Relaxed structures: F-43m ZnTe(111)B on R-3m La2GeI2(0001)

4 cells of ZnTe(111)B on 4 of La2GeI2(0001), with [01-1] along [1-210]; the film is strained by +4.0% and +4.0% in the plane and −2.1% along its normal. The learned potential PET-MAD placed the film on the substrate, for up to three pairs of terminations. DFT then relaxed up to 6 Å on each side of the interface, with the rest of the substrate held and the rest of the film rigid, and the same atoms of each slab alone.

The interface (12 Ge, 24 I, 24 La, 28 Te and 28 Zn atoms), relaxed in r2SCAN+rVV10:
116
Lattice="8.9543 0 0 -4.4771 7.7546 0 0 0 67.2" pbc="T T F"
I -0.001 0.007 6.885
I 4.476 0.007 6.885
I -2.24 3.884 6.885
I 2.237 3.884 6.885
La 2.237 1.294 8.96
La 6.714 1.294 8.96
La -0.001 5.171 8.96
La 4.476 5.171 8.96
Ge -0.001 2.588 10.63
Ge 4.476 2.588 10.63
Ge -2.24 6.465 10.63
Ge 2.237 6.465 10.63
La 0 0 12.319
La 4.477 0 12.319
La -2.239 3.877 12.319
La 2.239 3.877 12.319
I 2.239 1.292 14.381
I 6.716 1.292 14.381
I 0 5.17 14.381
I 4.477 5.17 14.381
I 0 2.585 17.721
I 4.477 2.585 17.721
I -2.239 6.462 17.721
I 2.239 6.462 17.721
La 0 0 19.783
La 4.477 0 19.783
La -2.239 3.877 19.783
La 2.239 3.877 19.783
Ge 2.239 1.292 21.458
Ge 6.716 1.292 21.458
Ge 0 5.17 21.458
Ge 4.477 5.17 21.458
La 0 2.585 23.134
La 4.477 2.585 23.134
La -2.239 6.462 23.134
La 2.239 6.462 23.134
I 0 0 25.196
I 4.477 0 25.196
I -2.239 3.877 25.196
I 2.239 3.877 25.196
I 2.239 1.292 28.536
I 6.716 1.292 28.536
I 0 5.17 28.536
I 4.477 5.17 28.536
La 0 2.585 30.598
La 4.477 2.585 30.598
La -2.239 6.462 30.598
La 2.239 6.462 30.598
Ge 4.473 0.001 32.281
Ge 8.951 0.001 32.258
Ge 2.238 3.877 32.284
Ge 6.712 3.878 32.28
La 2.201 1.278 33.947
La 6.738 1.279 33.945
La 4.471 5.209 33.947
La -0.007 5.173 33.987
I 4.477 2.584 35.945
I -0.002 2.575 36.016
I -2.245 6.465 36.017
I 2.245 6.466 36.016
Zn 4.527 2.565 38.71
Te -4.461 7.746 39.431
Te 4.495 0.077 39.586
Te 2.35 3.815 39.571
Te 6.665 3.83 39.589
Zn 0.055 5.149 40.29
Zn 2.123 1.196 40.485
Zn 6.873 1.205 40.487
Zn 4.505 5.321 40.486
Te 0.014 5.165 42.949
Te 2.246 1.285 43.102
Te 6.733 1.284 43.104
Te 4.489 5.17 43.102
Zn 0.013 2.579 43.846
Zn 4.49 2.579 43.846
Zn -2.225 6.457 43.846
Zn 2.252 6.457 43.846
Te 0.013 2.58 46.488
Te 4.49 2.58 46.488
Te -2.226 6.457 46.488
Te 2.252 6.457 46.488
Zn -2.225 3.872 47.286
Zn 2.252 3.872 47.286
Zn -4.464 7.749 47.286
Zn 0.013 7.749 47.286
Te -2.226 3.872 49.928
Te 2.251 3.872 49.928
Te -4.464 7.75 49.928
Te 0.013 7.75 49.928
Zn 2.252 1.287 50.726
Zn 6.729 1.287 50.726
Zn 0.013 5.164 50.726
Zn 4.49 5.164 50.726
Te 2.252 1.287 53.368
Te 6.729 1.287 53.368
Te 0.013 5.165 53.368
Te 4.49 5.165 53.368
Zn 0.013 2.579 54.166
Zn 4.49 2.579 54.166
Zn -2.225 6.457 54.166
Zn 2.252 6.457 54.166
Te 0.015 2.58 56.806
Te 4.485 2.581 56.805
Te -2.225 6.465 56.805
Te 2.251 6.46 56.808
Zn 0.016 0.001 57.641
Zn 4.487 0.002 57.642
Zn -2.226 3.877 57.57
Zn 2.251 3.873 57.642
Te 0.139 0.072 60.301
Te 4.356 0.073 60.3
Zn 6.724 1.107 60.324
Te 2.248 3.716 60.3
Te -2.228 3.874 60.253
Zn 0.174 5.257 60.321
Zn 4.323 5.256 60.316

The strained slab of F-43m ZnTe(111)B alone (28 Te and 28 Zn atoms), relaxed in r2SCAN+rVV10:
56
Lattice="8.9543 0 0 -4.4771 7.7546 0 0 0 34.56" pbc="T T F"
Te -4.454 7.743 6.772
Te -2.215 3.867 6.897
Te 2.25 3.873 6.894
Te 0.023 7.739 6.897
Zn 4.501 2.572 7.35
Zn 2.096 1.177 7.846
Zn 6.909 1.181 7.844
Zn 4.505 5.353 7.847
Zn 0.035 5.148 7.993
Te 2.251 1.28 10.501
Te 6.741 1.279 10.5
Te 4.495 5.168 10.502
Te 0.017 5.162 10.577
Zn 0.02 2.575 11.307
Zn 4.497 2.575 11.307
Zn -2.219 6.452 11.307
Zn 2.258 6.452 11.307
Te 0.019 2.575 13.95
Te 4.496 2.575 13.95
Te -2.219 6.453 13.95
Te 2.258 6.453 13.95
Zn -2.219 3.868 14.748
Zn 2.258 3.868 14.748
Zn -4.457 7.745 14.748
Zn 0.02 7.745 14.748
Te -2.219 3.868 17.39
Te 2.258 3.868 17.39
Te -4.458 7.745 17.39
Te 0.019 7.745 17.39
Zn 2.258 1.283 18.188
Zn 6.735 1.283 18.188
Zn 0.02 5.16 18.188
Zn 4.497 5.16 18.188
Te 2.258 1.283 20.83
Te 6.735 1.283 20.83
Te 0.019 5.16 20.83
Te 4.496 5.16 20.83
Zn 0.02 2.575 21.628
Zn 4.497 2.575 21.628
Zn -2.219 6.452 21.628
Zn 2.258 6.452 21.628
Te 0.022 2.576 24.267
Te 4.492 2.577 24.267
Te -2.219 6.46 24.267
Te 2.257 6.456 24.27
Zn -2.22 3.873 25.032
Zn 2.257 3.869 25.104
Zn -4.454 7.752 25.103
Zn 0.017 7.752 25.104
Te -2.221 3.87 27.715
Te 0.145 0.068 27.763
Te 4.362 0.068 27.762
Zn 6.73 1.103 27.785
Te 2.255 3.712 27.762
Zn 0.18 5.253 27.783
Zn 4.329 5.252 27.778

The interface (12 Ge, 24 I, 24 La, 28 Te and 28 Zn atoms), relaxed in r2SCAN+rVV10:
116
Lattice="8.9543 0 0 -4.4771 7.7546 0 0 0 71.68" pbc="T T F"
I -0.001 0.007 7.365
I 4.476 0.007 7.365
I -2.24 3.884 7.365
I 2.237 3.884 7.365
La 2.237 1.294 9.44
La 6.714 1.294 9.44
La -0.001 5.171 9.44
La 4.476 5.171 9.44
Ge -0.001 2.588 11.11
Ge 4.476 2.588 11.11
Ge -2.24 6.465 11.11
Ge 2.237 6.465 11.11
La 0 0 12.799
La 4.477 0 12.799
La -2.239 3.877 12.799
La 2.239 3.877 12.799
I 2.239 1.292 14.861
I 6.716 1.292 14.861
I 0 5.17 14.861
I 4.477 5.17 14.861
I 0 2.585 18.201
I 4.477 2.585 18.201
I -2.239 6.462 18.201
I 2.239 6.462 18.201
La 0 0 20.263
La 4.477 0 20.263
La -2.239 3.877 20.263
La 2.239 3.877 20.263
Ge 2.239 1.292 21.939
Ge 6.716 1.292 21.939
Ge 0 5.17 21.939
Ge 4.477 5.17 21.939
La 0 2.585 23.614
La 4.477 2.585 23.614
La -2.239 6.462 23.614
La 2.239 6.462 23.614
I 0 0 25.676
I 4.477 0 25.676
I -2.239 3.877 25.676
I 2.239 3.877 25.676
I 2.239 1.292 29.016
I 6.716 1.292 29.016
I 0 5.17 29.016
I 4.477 5.17 29.016
La 0 2.585 31.078
La 4.477 2.585 31.078
La -2.239 6.462 31.078
La 2.239 6.462 31.078
Ge 4.477 0.002 32.76
Ge 8.95 0.002 32.761
Ge 2.237 3.878 32.757
Ge 6.714 3.876 32.76
La 2.233 1.294 34.432
La 6.709 1.296 34.438
La -0.007 5.174 34.431
La 4.474 5.174 34.432
I 0.012 2.588 36.492
I 4.47 2.589 36.498
I 2.242 6.45 36.492
I -2.235 6.46 36.477
Te 4.548 0.004 39.772
Te 8.948 0.008 39.776
Te -2.203 3.819 39.774
Zn 2.274 0.62 40.844
Zn 6.749 1.276 40.781
Zn -0.53 5.48 40.846
Zn 5.08 5.482 40.845
Te 2.274 1.294 43.386
Te 6.751 1.274 43.415
Te 0.054 5.14 43.387
Te 4.496 5.142 43.387
Zn 0.014 2.55 44.173
Zn 4.537 2.552 44.173
Zn -2.199 6.442 44.189
Zn 2.277 6.47 44.173
Te 0.029 2.57 46.824
Te 4.506 2.57 46.824
Te -2.21 6.447 46.824
Te 2.267 6.447 46.824
Zn -2.21 3.862 47.622
Zn 2.267 3.862 47.622
Zn -4.448 7.739 47.622
Zn 0.029 7.739 47.622
Te -2.21 3.863 50.264
Te 2.267 3.863 50.264
Te -4.449 7.74 50.264
Te 0.029 7.74 50.264
Zn 2.267 1.277 51.062
Zn 6.745 1.277 51.062
Zn 0.029 5.154 51.062
Zn 4.506 5.154 51.062
Te 2.267 1.278 53.705
Te 6.744 1.278 53.705
Te 0.029 5.155 53.705
Te 4.506 5.155 53.705
Zn 0.029 2.57 54.503
Zn 4.506 2.57 54.503
Zn -2.21 6.447 54.503
Zn 2.267 6.447 54.503
Te 0.029 2.57 57.145
Te 4.506 2.57 57.145
Te -2.21 6.447 57.145
Te 2.267 6.447 57.145
Zn -2.206 3.866 57.894
Zn 2.264 3.866 57.904
Zn -4.448 7.742 57.876
Zn 0.029 7.737 57.904
Te -2.131 3.912 60.581
Te 2.185 3.913 60.602
Te 0.032 7.641 60.601
Te -4.443 7.742 60.622
Zn 2.353 1.323 60.78
Zn 6.67 1.325 60.768
Zn 4.51 5.067 60.773
Zn 0.022 5.153 61.912
Te -0.106 5.1 64.321

The strained slab of F-43m ZnTe(111)B alone (28 Te and 28 Zn atoms), relaxed in r2SCAN+rVV10:
56
Lattice="8.9543 0 0 -4.4771 7.7546 0 0 0 38.4" pbc="T T F"
Te 0.007 0 6.926
Te -2.191 3.814 6.927
Te 0.083 7.752 6.927
Zn 6.763 1.27 7.946
Zn 2.285 0.612 8.005
Zn -0.524 5.477 8.009
Zn 5.093 5.476 8.006
Te 2.28 1.286 10.549
Te 4.503 5.137 10.548
Te 6.757 1.269 10.578
Te 0.057 5.137 10.551
Zn 0.021 2.546 11.341
Zn 4.542 2.547 11.34
Zn 2.282 6.463 11.34
Zn -2.196 6.437 11.357
Te 0.038 2.558 13.99
Te 4.515 2.558 13.99
Te -2.201 6.436 13.99
Te 2.277 6.436 13.99
Zn -2.2 3.85 14.788
Zn 2.277 3.85 14.788
Zn -4.439 7.728 14.788
Zn 0.038 7.728 14.788
Te -2.201 3.851 17.43
Te 2.277 3.851 17.43
Te -4.439 7.728 17.43
Te 0.038 7.728 17.43
Zn 2.277 1.266 18.229
Zn 6.754 1.266 18.229
Zn 0.038 5.143 18.229
Zn 4.515 5.143 18.229
Te 2.277 1.266 20.871
Te 6.754 1.266 20.871
Te 0.038 5.143 20.871
Te 4.515 5.143 20.871
Zn 0.038 2.558 21.669
Zn 4.516 2.558 21.669
Zn -2.2 6.435 21.669
Zn 2.277 6.435 21.669
Te 0.038 2.558 24.311
Te 4.515 2.558 24.311
Te -2.201 6.436 24.311
Te 2.277 6.436 24.311
Zn -4.438 7.73 25.042
Zn -2.196 3.855 25.06
Zn 2.273 3.855 25.07
Zn 0.039 7.726 25.07
Te -2.121 3.9 27.747
Te 2.195 3.902 27.768
Te 0.042 7.63 27.767
Te -4.433 7.731 27.788
Zn 2.363 1.312 27.946
Zn 6.68 1.313 27.934
Zn 4.519 5.056 27.939
Zn 0.031 5.141 29.078
Te -0.097 5.089 31.487
